Relaxed structures from a DFT study of Mo substituting for Si at the coincidence interface of tetragonal MoSi2(110) with bcc Ta(110)

They can include metastable forms and reference structures, such as a clean host or a free molecule. Learned potentials proposed many of the starting structures, and made any amorphous part.

A periodic cell (Mo37Si71Ta56), relaxed in r2SCAN with the first 32 atoms held:
164
Lattice="-4.5389 7.8367 0 -9.0132 -7.8367 0 0 0 23.0665" pbc="T T T"
Ta -7.262 -4.161 19.727
Ta -6.916 -1.426 19.727
Ta -9.531 -0.243 19.727
Ta -9.186 2.493 19.727
Ta -10.165 -5.786 19.816
Ta -9.807 -2.971 19.803
Ta -4.37 -2.616 19.803
Ta -12.435 -1.868 19.816
Ta -1.448 -0.834 19.837
Ta -4.012 0.199 19.816
Ta -12.077 0.948 19.803
Ta -6.64 1.302 19.803
Ta -3.717 3.084 19.837
Ta -6.282 4.118 19.816
Si -9.293 -4.247 22.044
Si -4.885 -1.34 22.044
Si -11.562 -0.328 22.044
Si -7.155 2.578 22.044
Si -7.066 -5.446 22.104
Si -4.842 -4.059 22.104
Mo -7.089 -2.794 22.148
Si -9.336 -1.528 22.104
Si -7.111 -0.141 22.104
Si -2.608 -0.109 22.122
Mo -9.358 1.125 22.148
Si -2.557 2.359 22.122
Si -4.878 3.809 22.122
Si -4.826 6.277 22.122
Mo -9.31 -6.772 22.207
Mo -11.579 -2.854 22.207
Mo -4.868 1.185 22.207
Mo -7.137 5.104 22.207
Si -8.201 -6.076 1.317
Mo -10.457 -4.768 1.32
Mo -5.954 -4.752 1.292
Si -8.205 -3.464 1.295
Si -10.47 -2.159 1.315
Si -5.972 -2.123 1.293
Mo -12.726 -0.85 1.318
Mo -8.223 -0.834 1.29
Mo -3.719 -0.817 1.318
Si -10.475 0.455 1.292
Si -5.975 0.491 1.313
Si -1.448 0.476 1.325
Si -8.242 1.796 1.292
Si -3.712 1.777 1.324
Mo -5.989 3.102 1.317
Si -8.246 4.409 1.311
Si -3.718 4.394 1.323
Si -5.983 5.695 1.325
Mo -9.328 -6.709 3.577
Si -7.062 -5.394 3.582
Si -9.347 -4.104 3.572
Si -4.841 -4.107 3.572
Mo -11.597 -2.792 3.576
Mo -7.09 -2.794 3.571
Si -9.335 -1.48 3.573
Si -4.828 -1.482 3.567
Si -11.617 -0.185 3.569
Si -7.113 -0.191 3.567
Si -2.589 -0.183 3.56
Mo -9.359 1.123 3.57
Mo -4.846 1.125 3.567
Si -7.098 2.438 3.564
Si -2.57 2.44 3.57
Si -4.855 3.731 3.557
Mo -7.115 5.045 3.571
Si -4.837 6.36 3.564
Si -8.212 -6.061 5.841
Mo -10.466 -4.754 5.829
Si -5.969 -2.16 5.841
Si -10.488 -2.147 5.84
Mo -12.739 -0.83 5.823
Mo -8.227 -0.842 5.849
Mo -3.708 -0.815 5.806
Si -10.475 0.477 5.846
Si -5.97 0.473 5.816
Si -1.437 0.485 5.826
Si -8.256 1.78 5.828
Si -3.727 1.773 5.821
Mo -5.965 3.081 5.797
Si -3.705 4.398 5.825
Si -5.989 5.695 5.787
Mo -5.945 -4.745 5.856
Si -8.199 -3.441 5.851
Si -8.25 4.39 5.852
Si -4.843 -1.436 8.031
Si -7.073 2.413 8.003
Mo -7.085 5.074 8.005
Mo -9.329 -6.72 8.089
Si -7.063 -5.415 8.115
Si -9.354 -4.125 8.106
Mo -11.605 -2.823 8.088
Si -9.359 -1.518 8.128
Si -11.625 -0.207 8.109
Si -7.119 -0.175 8.128
Si -2.577 -0.174 8.078
Mo -9.378 1.106 8.111
Mo -4.877 1.144 8.08
Si -2.601 2.427 8.072
Si -4.853 3.744 8.079
Si -4.852 6.356 8.067
Mo -7.083 -2.807 8.15
Mo -4.662 -4.054 8.554
Mo -3.754 -0.787 10.244
Mo -10.503 -4.821 10.265
Mo -12.758 -0.914 10.272
Mo -8.265 -0.828 10.327
Si -3.791 1.833 10.343
Mo -6.094 3.161 10.264
Si -6.045 5.769 10.35
Si -8.297 -3.49 10.399
Si -10.477 -2.292 10.442
Si -6.031 -2.145 10.416
Si -10.53 0.405 10.419
Si -1.462 0.388 10.364
Si -6.069 0.622 10.436
Si -8.318 1.856 10.422
Si -3.734 4.302 10.372
Si -8.239 -6.24 10.453
Mo -6.1 -4.806 10.483
Si -3.82 -3.23 10.794
Ta -2.606 1.142 12.64
Ta -9.055 -7.76 12.68
Ta -8.687 -4.947 12.701
Ta -11.312 -3.828 12.671
Ta -2.86 -1.713 12.731
Ta -10.953 -1.03 12.697
Ta -5.5 -0.671 12.666
Ta -5.165 2.172 12.662
Ta -4.869 5.047 12.657
Ta -5.776 -3.404 12.843
Ta -8.391 -2.223 12.77
Ta -8.049 0.507 12.776
Ta -10.675 1.685 12.819
Ta -7.74 3.236 12.814
Ta -7.271 -4.2 15.12
Ta -9.851 -3.064 15.106
Ta -4.328 -2.532 15.128
Ta -6.918 -1.4 15.094
Ta -1.452 -0.826 15.104
Ta -9.53 -0.287 15.105
Ta -4.017 0.276 15.055
Ta -12.124 0.849 15.114
Ta -6.6 1.383 15.108
Ta -1.156 1.978 15.066
Ta -9.193 2.508 15.143
Ta -3.718 3.081 15.093
Ta -6.273 4.194 15.095
Ta -3.423 5.888 15.069
Ta -8.716 -5.02 17.4
Ta -5.787 -3.352 17.412
Ta -8.4 -2.236 17.403
Ta -2.881 -1.683 17.441
Ta -10.98 -1.104 17.394
Ta -5.47 -0.566 17.389
Ta -0.018 0.016 17.434
Ta -8.049 0.558 17.404
Ta -2.583 1.127 17.405
Ta -10.668 1.682 17.413
Ta -5.148 2.231 17.434
Ta -7.737 3.347 17.412
Ta -2.287 3.932 17.433
Ta -4.85 5.04 17.411

A periodic cell (Mo36Si72Ta56), relaxed in r2SCAN with the first 32 atoms held:
164
Lattice="-4.5389 7.8367 0 -9.0132 -7.8367 0 0 0 23.0665" pbc="T T T"
Ta -7.262 -4.161 19.727
Ta -6.916 -1.426 19.727
Ta -9.531 -0.243 19.727
Ta -9.186 2.493 19.727
Ta -10.165 -5.786 19.816
Ta -9.807 -2.971 19.803
Ta -4.37 -2.616 19.803
Ta -12.435 -1.868 19.816
Ta -1.448 -0.834 19.837
Ta -4.012 0.199 19.816
Ta -12.077 0.948 19.803
Ta -6.64 1.302 19.803
Ta -3.717 3.084 19.837
Ta -6.282 4.118 19.816
Si -9.293 -4.247 22.044
Si -4.885 -1.34 22.044
Si -11.562 -0.328 22.044
Si -7.155 2.578 22.044
Si -7.066 -5.446 22.104
Si -4.842 -4.059 22.104
Mo -7.089 -2.794 22.148
Si -9.336 -1.528 22.104
Si -7.111 -0.141 22.104
Si -2.608 -0.109 22.122
Mo -9.358 1.125 22.148
Si -2.557 2.359 22.122
Si -4.878 3.809 22.122
Si -4.826 6.277 22.122
Mo -9.31 -6.772 22.207
Mo -11.579 -2.854 22.207
Mo -4.868 1.185 22.207
Mo -7.137 5.104 22.207
Si -8.204 -6.078 1.319
Mo -10.459 -4.769 1.325
Mo -5.954 -4.752 1.293
Si -8.207 -3.464 1.296
Si -10.473 -2.16 1.319
Si -5.972 -2.123 1.296
Mo -12.728 -0.851 1.325
Mo -8.224 -0.834 1.293
Mo -3.719 -0.817 1.325
Si -10.476 0.454 1.296
Si -5.975 0.491 1.319
Si -1.451 0.474 1.331
Si -8.241 1.796 1.296
Si -3.714 1.776 1.331
Mo -5.989 3.101 1.325
Si -8.244 4.41 1.319
Si -3.72 4.392 1.331
Si -5.983 5.694 1.331
Mo -9.333 -6.712 3.584
Si -7.067 -5.398 3.576
Si -9.35 -4.105 3.577
Si -4.842 -4.107 3.576
Mo -11.602 -2.794 3.585
Mo -7.089 -2.793 3.575
Si -9.336 -1.479 3.576
Si -4.828 -1.481 3.577
Si -11.62 -0.187 3.577
Si -7.111 -0.189 3.576
Si -2.592 -0.188 3.58
Mo -9.359 1.125 3.575
Mo -4.846 1.125 3.585
Si -7.098 2.437 3.577
Si -2.573 2.438 3.58
Si -4.861 3.73 3.58
Mo -7.115 5.044 3.585
Si -4.843 6.357 3.58
Si -8.216 -6.064 5.845
Mo -10.467 -4.753 5.837
Mo -5.955 -4.752 5.847
Si -8.202 -3.438 5.847
Si -10.485 -2.146 5.845
Si -5.977 -2.148 5.847
Mo -12.737 -0.834 5.837
Mo -8.224 -0.834 5.847
Mo -3.712 -0.834 5.837
Si -10.471 0.48 5.847
Si -5.963 0.478 5.845
Si -1.439 0.479 5.843
Si -8.246 1.77 5.847
Si -3.727 1.771 5.843
Mo -5.981 3.084 5.837
Si -8.233 4.396 5.845
Si -3.708 4.397 5.843
Si -5.996 5.689 5.843
Mo -9.325 -6.728 8.097
Si -7.073 -5.423 8.126
Si -9.339 -4.119 8.104
Si -4.837 -4.081 8.126
Mo -11.594 -2.81 8.097
Mo -7.09 -2.793 8.129
Si -9.342 -1.505 8.126
Si -4.84 -1.468 8.103
Si -11.608 -0.2 8.103
Si -7.106 -0.163 8.126
Si -2.579 -0.183 8.092
Mo -9.359 1.125 8.129
Mo -4.854 1.142 8.097
Si -2.586 2.433 8.092
Si -7.11 2.451 8.104
Si -4.849 3.735 8.092
Mo -7.124 5.06 8.097
Si -4.856 6.352 8.091
Mo -10.447 -4.812 10.28
Mo -5.955 -4.752 10.338
Mo -12.716 -0.894 10.28
Mo -8.224 -0.834 10.338
Mo -3.732 -0.775 10.28
Mo -6.002 3.144 10.28
Si -8.159 -6.206 10.446
Si -8.202 -3.486 10.387
Si -10.428 -2.287 10.446
Si -5.977 -2.1 10.387
Si -10.472 0.432 10.386
Si -1.422 0.4 10.369
Si -6.02 0.619 10.447
Si -8.246 1.819 10.386
Si -3.743 1.849 10.369
Si -3.691 4.318 10.369
Si -8.29 4.537 10.447
Si -6.013 5.768 10.368
Ta -9.029 -7.746 12.676
Ta -8.672 -4.929 12.687
Ta -11.297 -3.828 12.675
Ta -2.88 -1.758 12.675
Ta -10.941 -1.011 12.687
Ta -5.505 -0.657 12.688
Ta -2.582 1.125 12.653
Ta -5.149 2.161 12.676
Ta -7.775 3.262 12.688
Ta -4.852 5.044 12.653
Ta -5.783 -3.385 12.763
Ta -8.395 -2.201 12.763
Ta -8.052 0.533 12.763
Ta -10.663 1.717 12.763
Ta -7.26 -4.192 15.094
Ta -9.843 -3.059 15.102
Ta -4.335 -2.527 15.102
Ta -6.918 -1.394 15.094
Ta -1.448 -0.834 15.089
Ta -9.529 -0.274 15.094
Ta -4.016 0.276 15.062
Ta -12.112 0.86 15.102
Ta -6.604 1.391 15.102
Ta -1.149 1.975 15.062
Ta -9.187 2.524 15.095
Ta -3.717 3.085 15.089
Ta -6.285 4.194 15.062
Ta -3.418 5.894 15.062
Ta -8.709 -5.018 17.389
Ta -5.783 -3.353 17.397
Ta -8.395 -2.233 17.397
Ta -2.881 -1.684 17.429
Ta -10.978 -1.1 17.389
Ta -5.469 -0.568 17.389
Ta -0.015 0.016 17.428
Ta -8.052 0.565 17.397
Ta -2.582 1.125 17.401
Ta -10.664 1.685 17.397
Ta -5.15 2.235 17.429
Ta -7.739 3.35 17.389
Ta -2.284 3.934 17.428
Ta -4.852 5.044 17.402

A slab (Mo37Si71Ta56), relaxed in r2SCAN with the first 32 atoms held:
164
Lattice="-4.5389 7.8367 0 -9.0132 -7.8367 0 0 0 33.63" pbc="T T F"
Ta -7.262 -4.16 13.429
Ta -6.917 -1.425 13.429
Ta -9.532 -0.241 13.429
Ta -9.186 2.494 13.429
Ta -10.166 -5.785 13.518
Ta -9.808 -2.969 13.505
Ta -4.371 -2.615 13.505
Ta -12.436 -1.866 13.518
Ta -1.448 -0.833 13.539
Ta -4.013 0.201 13.518
Ta -12.078 0.949 13.505
Ta -6.64 1.304 13.505
Ta -3.718 3.086 13.539
Ta -6.283 4.119 13.518
Si -9.293 -4.246 15.746
Si -4.886 -1.339 15.746
Si -11.563 -0.327 15.746
Si -7.155 2.58 15.746
Si -7.067 -5.445 15.807
Si -4.843 -4.058 15.807
Mo -7.089 -2.792 15.85
Si -9.337 -1.526 15.807
Si -7.112 -0.139 15.807
Si -2.609 -0.108 15.824
Mo -9.359 1.126 15.85
Si -2.557 2.36 15.824
Si -4.878 3.811 15.824
Si -4.827 6.279 15.824
Mo -9.31 -6.771 15.909
Mo -11.58 -2.852 15.909
Mo -4.868 1.186 15.909
Mo -7.138 5.105 15.909
Ta -8.698 -5.04 6.499
Ta -5.799 -3.35 6.491
Ta -8.383 -2.235 6.491
Ta -2.898 -1.664 6.495
Ta -10.968 -1.121 6.498
Ta -5.484 -0.546 6.498
Ta -8.068 0.568 6.491
Ta -2.584 1.126 6.505
Ta -10.653 1.683 6.491
Ta -5.167 2.254 6.495
Ta -7.753 3.373 6.498
Ta -2.271 3.915 6.495
Ta -4.854 5.044 6.505
Ta -4.54 7.834 6.495
Ta -10.147 -5.874 8.775
Ta -7.248 -4.192 8.76
Ta -9.835 -3.075 8.764
Ta -4.347 -2.51 8.764
Ta -12.417 -1.956 8.775
Ta -6.933 -1.394 8.76
Ta -1.449 -0.833 8.776
Ta -9.518 -0.273 8.76
Ta -4.034 0.289 8.775
Ta -12.104 0.843 8.764
Ta -6.616 1.409 8.764
Ta -9.202 2.525 8.76
Ta -3.719 3.085 8.776
Ta -6.303 4.207 8.774
Ta -8.709 -5.015 11.094
Ta -5.781 -3.349 11.096
Ta -8.399 -2.236 11.097
Ta -2.879 -1.687 11.132
Ta -10.978 -1.097 11.094
Ta -5.472 -0.57 11.094
Ta -0.02 0.021 11.132
Ta -8.051 0.57 11.096
Ta -2.584 1.126 11.113
Ta -10.668 1.682 11.097
Ta -5.148 2.231 11.132
Ta -7.741 3.348 11.094
Ta -2.289 3.939 11.132
Ta -4.853 5.045 11.113
Si -8.206 -6.077 18.087
Mo -10.461 -4.769 18.094
Mo -5.955 -4.752 18.061
Si -8.208 -3.463 18.064
Si -10.475 -2.158 18.087
Si -5.971 -2.121 18.064
Mo -12.73 -0.85 18.094
Mo -8.225 -0.832 18.06
Mo -3.719 -0.816 18.095
Si -10.478 0.455 18.064
Si -5.974 0.492 18.089
Si -1.453 0.475 18.1
Si -8.24 1.797 18.064
Si -3.714 1.777 18.101
Mo -5.988 3.102 18.094
Si -8.243 4.411 18.089
Si -3.722 4.393 18.1
Si -5.984 5.695 18.101
Si -7.07 -5.396 20.344
Si -9.352 -4.104 20.346
Si -4.84 -4.104 20.343
Mo -7.09 -2.792 20.336
Si -9.339 -1.479 20.344
Si -4.831 -1.482 20.349
Si -11.621 -0.186 20.345
Si -7.108 -0.188 20.343
Mo -9.359 1.126 20.34
Si -7.098 2.438 20.349
Mo -9.335 -6.711 20.352
Mo -11.605 -2.793 20.351
Si -2.593 -0.188 20.352
Mo -4.846 1.126 20.355
Si -2.577 2.438 20.354
Si -4.861 3.731 20.352
Mo -7.116 5.044 20.355
Si -4.847 6.356 20.351
Si -8.216 -6.061 22.609
Mo -10.47 -4.751 22.608
Mo -5.961 -4.746 22.604
Si -8.204 -3.437 22.597
Si -10.485 -2.143 22.608
Si -5.976 -2.147 22.622
Mo -12.742 -0.833 22.602
Mo -8.222 -0.841 22.603
Mo -3.713 -0.836 22.61
Si -10.477 0.479 22.601
Si -5.966 0.477 22.619
Si -1.445 0.478 22.611
Si -8.24 1.774 22.608
Si -3.723 1.772 22.625
Mo -5.979 3.084 22.608
Si -8.235 4.394 22.621
Si -3.715 4.395 22.611
Si -5.995 5.693 22.624
Mo -11.606 -2.788 24.846
Mo -9.36 1.126 24.828
Mo -9.338 -6.714 24.852
Si -7.068 -5.406 24.876
Si -9.348 -4.099 24.898
Si -4.829 -4.103 24.927
Mo -7.082 -2.789 24.887
Si -9.346 -1.472 24.874
Si -4.817 -1.476 24.901
Si -11.628 -0.189 24.876
Si -7.1 -0.18 24.925
Si -2.591 -0.186 24.882
Mo -4.839 1.135 24.857
Si -7.095 2.438 24.887
Si -2.571 2.445 24.897
Si -4.862 3.73 24.895
Mo -7.101 5.043 24.857
Si -4.839 6.358 24.902
Mo -10.461 -4.74 27.038
Mo -12.718 -0.819 27.045
Mo -3.711 -0.837 27.044
Mo -5.977 3.083 27.03
Si -8.25 -6.05 27.115
Mo -5.958 -4.761 27.058
Si -10.494 -2.175 27.11
Mo -8.231 -0.832 27.055
Si -10.465 0.479 27.06
Si -1.403 0.506 27.141
Si -8.243 1.767 27.091
Si -3.742 1.764 27.139
Si -3.687 4.413 27.128
Si -6.013 5.674 27.139
Mo -5.98 -2.147 27.248
Si -8.206 -3.439 27.292
Si -5.94 0.5 27.257
Si -8.202 4.402 27.258

A slab (Mo37Si71Ta56), relaxed in r2SCAN with the first 32 atoms held:
164
Lattice="-4.5389 7.8367 0 -9.0132 -7.8367 0 0 0 33.63" pbc="T T F"
Ta -7.262 -4.16 13.429
Ta -6.917 -1.425 13.429
Ta -9.532 -0.241 13.429
Ta -9.186 2.494 13.429
Ta -10.166 -5.785 13.518
Ta -9.808 -2.969 13.505
Ta -4.371 -2.615 13.505
Ta -12.436 -1.866 13.518
Ta -1.448 -0.833 13.539
Ta -4.013 0.201 13.518
Ta -12.078 0.949 13.505
Ta -6.64 1.304 13.505
Ta -3.718 3.086 13.539
Ta -6.283 4.119 13.518
Si -9.293 -4.246 15.746
Si -4.886 -1.339 15.746
Si -11.563 -0.327 15.746
Si -7.155 2.58 15.746
Si -7.067 -5.445 15.807
Si -4.843 -4.058 15.807
Mo -7.089 -2.792 15.85
Si -9.337 -1.526 15.807
Si -7.112 -0.139 15.807
Si -2.609 -0.108 15.824
Mo -9.359 1.126 15.85
Si -2.557 2.36 15.824
Si -4.878 3.811 15.824
Si -4.827 6.279 15.824
Mo -9.31 -6.771 15.909
Mo -11.58 -2.852 15.909
Mo -4.868 1.186 15.909
Mo -7.138 5.105 15.909
Mo -6.944 -1.387 4.802
Ta -5.799 -3.337 6.369
Ta -8.069 0.567 6.369
Ta -10.716 1.659 6.44
Ta -7.694 3.407 6.449
Ta -8.71 -5.091 6.469
Ta -2.845 -1.685 6.478
Ta -11.028 -1.089 6.479
Ta -0.013 0.002 6.484
Ta -2.588 1.132 6.503
Ta -5.162 2.31 6.467
Ta -2.268 3.916 6.491
Ta -4.844 5.044 6.496
Ta -8.453 -2.27 6.564
Ta -5.418 -0.503 6.565
Ta -7.24 -4.196 8.737
Ta -4.343 -2.52 8.745
Ta -9.524 -0.257 8.737
Ta -6.627 1.422 8.745
Ta -9.205 2.529 8.673
Ta -9.852 -3.082 8.798
Ta -12.42 -1.952 8.79
Ta -6.932 -1.387 8.841
Ta -1.447 -0.832 8.794
Ta -4.019 0.3 8.808
Ta -12.116 0.843 8.769
Ta -1.141 1.961 8.784
Ta -3.716 3.091 8.785
Ta -6.294 4.213 8.782
Ta -8.706 -5.012 11.086
Ta -5.782 -3.344 11.089
Ta -8.396 -2.23 11.096
Ta -2.881 -1.689 11.133
Ta -10.979 -1.09 11.091
Ta -5.476 -0.568 11.098
Ta -0.018 0.02 11.133
Ta -8.053 0.57 11.09
Ta -2.578 1.13 11.125
Ta -10.665 1.685 11.075
Ta -5.152 2.235 11.127
Ta -7.749 3.347 11.075
Ta -2.292 3.941 11.142
Ta -4.853 5.05 11.116
Si -8.205 -6.076 18.09
Mo -10.461 -4.768 18.092
Mo -5.955 -4.751 18.059
Si -8.209 -3.463 18.064
Si -10.474 -2.158 18.089
Si -5.971 -2.121 18.067
Mo -12.73 -0.849 18.092
Mo -8.225 -0.832 18.059
Mo -3.719 -0.816 18.092
Si -10.478 0.456 18.065
Si -5.975 0.492 18.088
Si -1.453 0.476 18.101
Si -8.24 1.798 18.065
Si -3.713 1.777 18.101
Mo -5.988 3.103 18.092
Si -8.244 4.411 18.089
Si -3.722 4.394 18.1
Si -5.983 5.696 18.102
Si -7.071 -5.395 20.347
Si -4.84 -4.104 20.347
Mo -11.603 -2.79 20.349
Mo -7.09 -2.792 20.335
Si -9.338 -1.478 20.346
Si -4.83 -1.481 20.349
Si -11.62 -0.184 20.349
Si -7.108 -0.187 20.346
Mo -9.359 1.127 20.335
Mo -4.845 1.126 20.349
Si -7.099 2.438 20.347
Si -4.86 3.733 20.349
Mo -9.334 -6.71 20.352
Si -9.348 -4.101 20.351
Si -2.592 -0.187 20.354
Si -2.575 2.439 20.352
Mo -7.115 5.047 20.35
Si -4.845 6.359 20.352
Si -8.216 -6.06 22.615
Mo -10.474 -4.751 22.599
Mo -5.951 -4.756 22.599
Si -8.205 -3.437 22.634
Si -10.482 -2.141 22.612
Si -5.974 -2.145 22.607
Mo -12.74 -0.831 22.605
Mo -8.227 -0.825 22.598
Mo -3.714 -0.836 22.61
Si -10.476 0.48 22.611
Si -5.969 0.474 22.62
Si -1.446 0.478 22.619
Si -8.242 1.775 22.61
Si -3.723 1.774 22.609
Mo -5.979 3.086 22.595
Si -8.239 4.395 22.621
Si -3.711 4.398 22.611
Si -5.992 5.695 22.612
Mo -11.608 -2.786 24.849
Mo -7.123 -2.811 24.811
Mo -9.356 1.13 24.847
Mo -4.841 1.139 24.837
Mo -7.097 5.042 24.841
Mo -9.344 -6.719 24.853
Si -7.058 -5.389 24.899
Si -9.359 -4.108 24.892
Si -4.856 -4.074 24.922
Si -9.327 -1.469 24.9
Si -4.846 -1.491 24.926
Si -11.623 -0.182 24.895
Si -7.094 -0.216 24.925
Si -2.614 -0.2 24.901
Si -7.097 2.438 24.879
Si -2.578 2.435 24.885
Si -4.856 3.737 24.87
Si -4.844 6.362 24.901
Mo -10.477 -4.769 27.034
Mo -5.956 3.099 27.007
Si -8.236 -6.048 27.1
Mo -5.924 -4.742 27.069
Si -8.19 -3.432 27.089
Si -10.496 -2.167 27.108
Mo -3.751 -0.856 27.055
Mo -12.733 -0.81 27.052
Mo -8.211 -0.807 27.074
Si -10.421 0.516 27.097
Si -5.958 0.528 27.131
Si -1.483 0.458 27.103
Si -8.202 1.799 27.107
Si -3.752 1.766 27.116
Si -8.182 4.376 27.134
Si -3.695 4.406 27.115
Si -6.009 5.675 27.12

A slab (Mo36Si72Ta56), relaxed in r2SCAN with the first 32 atoms held:
164
Lattice="-4.5389 7.8367 0 -9.0132 -7.8367 0 0 0 33.63" pbc="T T F"
Ta -7.262 -4.16 13.429
Ta -6.917 -1.425 13.429
Ta -9.532 -0.241 13.429
Ta -9.186 2.494 13.429
Ta -10.166 -5.785 13.518
Ta -9.808 -2.969 13.505
Ta -4.371 -2.615 13.505
Ta -12.436 -1.866 13.518
Ta -1.448 -0.833 13.539
Ta -4.013 0.201 13.518
Ta -12.078 0.949 13.505
Ta -6.64 1.304 13.505
Ta -3.718 3.086 13.539
Ta -6.283 4.119 13.518
Si -9.293 -4.246 15.746
Si -4.886 -1.339 15.746
Si -11.563 -0.327 15.746
Si -7.155 2.58 15.746
Si -7.067 -5.445 15.807
Si -4.843 -4.058 15.807
Mo -7.089 -2.792 15.85
Si -9.337 -1.526 15.807
Si -7.112 -0.139 15.807
Si -2.609 -0.108 15.824
Mo -9.359 1.126 15.85
Si -2.557 2.36 15.824
Si -4.878 3.811 15.824
Si -4.827 6.279 15.824
Mo -9.31 -6.771 15.909
Mo -11.58 -2.852 15.909
Mo -4.868 1.186 15.909
Mo -7.138 5.105 15.909
Ta -8.696 -5.038 6.499
Ta -5.797 -3.349 6.492
Ta -8.381 -2.234 6.492
Ta -2.896 -1.663 6.496
Ta -10.965 -1.12 6.499
Ta -5.482 -0.545 6.499
Ta -8.066 0.569 6.492
Ta -2.582 1.127 6.505
Ta -10.65 1.685 6.491
Ta -5.165 2.255 6.496
Ta -7.751 3.373 6.499
Ta -2.269 3.917 6.495
Ta -4.852 5.045 6.505
Ta -4.538 7.835 6.495
Ta -10.146 -5.873 8.775
Ta -7.247 -4.19 8.76
Ta -9.833 -3.074 8.764
Ta -4.345 -2.509 8.764
Ta -12.415 -1.955 8.775
Ta -6.931 -1.393 8.76
Ta -1.448 -0.832 8.776
Ta -9.516 -0.272 8.76
Ta -4.033 0.29 8.775
Ta -12.102 0.844 8.764
Ta -6.615 1.409 8.764
Ta -9.201 2.525 8.76
Ta -3.717 3.086 8.776
Ta -6.302 4.208 8.775
Ta -8.707 -5.014 11.094
Ta -5.78 -3.348 11.097
Ta -8.398 -2.235 11.097
Ta -2.877 -1.686 11.132
Ta -10.977 -1.096 11.094
Ta -5.47 -0.569 11.094
Ta -0.018 0.022 11.132
Ta -8.05 0.57 11.097
Ta -2.582 1.127 11.113
Ta -10.667 1.683 11.097
Ta -5.147 2.232 11.132
Ta -7.74 3.349 11.094
Ta -2.288 3.94 11.132
Ta -4.852 5.045 11.113
Si -8.206 -6.077 18.087
Mo -10.46 -4.768 18.095
Mo -5.955 -4.751 18.062
Si -8.208 -3.463 18.063
Si -10.475 -2.158 18.087
Si -5.971 -2.121 18.064
Mo -12.73 -0.85 18.095
Mo -8.224 -0.833 18.062
Mo -3.719 -0.815 18.095
Si -10.478 0.455 18.064
Si -5.974 0.493 18.087
Si -1.452 0.475 18.1
Si -8.24 1.797 18.063
Si -3.714 1.778 18.1
Mo -5.988 3.103 18.095
Si -8.243 4.411 18.087
Si -3.721 4.394 18.1
Si -5.984 5.696 18.1
Si -7.071 -5.397 20.342
Si -9.351 -4.103 20.347
Si -4.839 -4.105 20.342
Mo -7.09 -2.792 20.34
Si -9.34 -1.479 20.342
Si -4.828 -1.48 20.347
Si -11.621 -0.185 20.348
Si -7.108 -0.186 20.342
Mo -9.359 1.126 20.34
Si -7.098 2.438 20.347
Mo -9.334 -6.71 20.353
Mo -11.604 -2.792 20.353
Si -2.591 -0.186 20.352
Mo -4.845 1.127 20.353
Si -2.576 2.439 20.352
Si -4.86 3.732 20.352
Mo -7.114 5.045 20.353
Si -4.845 6.357 20.352
Si -8.217 -6.062 22.613
Mo -10.471 -4.751 22.608
Mo -5.955 -4.751 22.604
Si -8.208 -3.44 22.609
Si -10.486 -2.144 22.613
Si -5.971 -2.144 22.609
Mo -12.741 -0.832 22.608
Mo -8.225 -0.833 22.604
Mo -3.708 -0.833 22.608
Si -10.478 0.479 22.609
Si -5.963 0.478 22.613
Si -1.444 0.478 22.615
Si -8.241 1.774 22.609
Si -3.723 1.775 22.615
Mo -5.978 3.085 22.608
Si -8.233 4.396 22.613
Si -3.713 4.397 22.615
Si -5.992 5.693 22.615
Mo -9.338 -6.71 24.854
Si -7.067 -5.394 24.893
Si -9.361 -4.107 24.894
Si -4.844 -4.108 24.893
Mo -11.607 -2.792 24.855
Mo -7.09 -2.792 24.852
Si -9.336 -1.477 24.893
Si -4.82 -1.477 24.894
Si -11.63 -0.189 24.894
Si -7.114 -0.19 24.893
Si -2.597 -0.19 24.895
Mo -9.36 1.126 24.852
Mo -4.843 1.126 24.854
Si -7.089 2.442 24.894
Si -2.571 2.442 24.895
Si -4.866 3.729 24.896
Mo -7.112 5.044 24.855
Si -4.841 6.361 24.896
Mo -10.473 -4.751 27.046
Mo -5.955 -4.752 27.045
Mo -12.742 -0.832 27.046
Mo -8.226 -0.832 27.045
Mo -3.709 -0.833 27.046
Mo -5.978 3.084 27.046
Si -8.235 -6.079 27.13
Si -8.193 -3.423 27.128
Si -10.505 -2.16 27.13
Si -5.989 -2.161 27.128
Si -10.462 0.495 27.127
Si -5.946 0.495 27.13
Si -1.428 0.495 27.129
Si -8.257 1.757 27.127
Si -3.741 1.757 27.13
Si -8.215 4.412 27.13
Si -3.697 4.413 27.131
Si -6.01 5.676 27.131
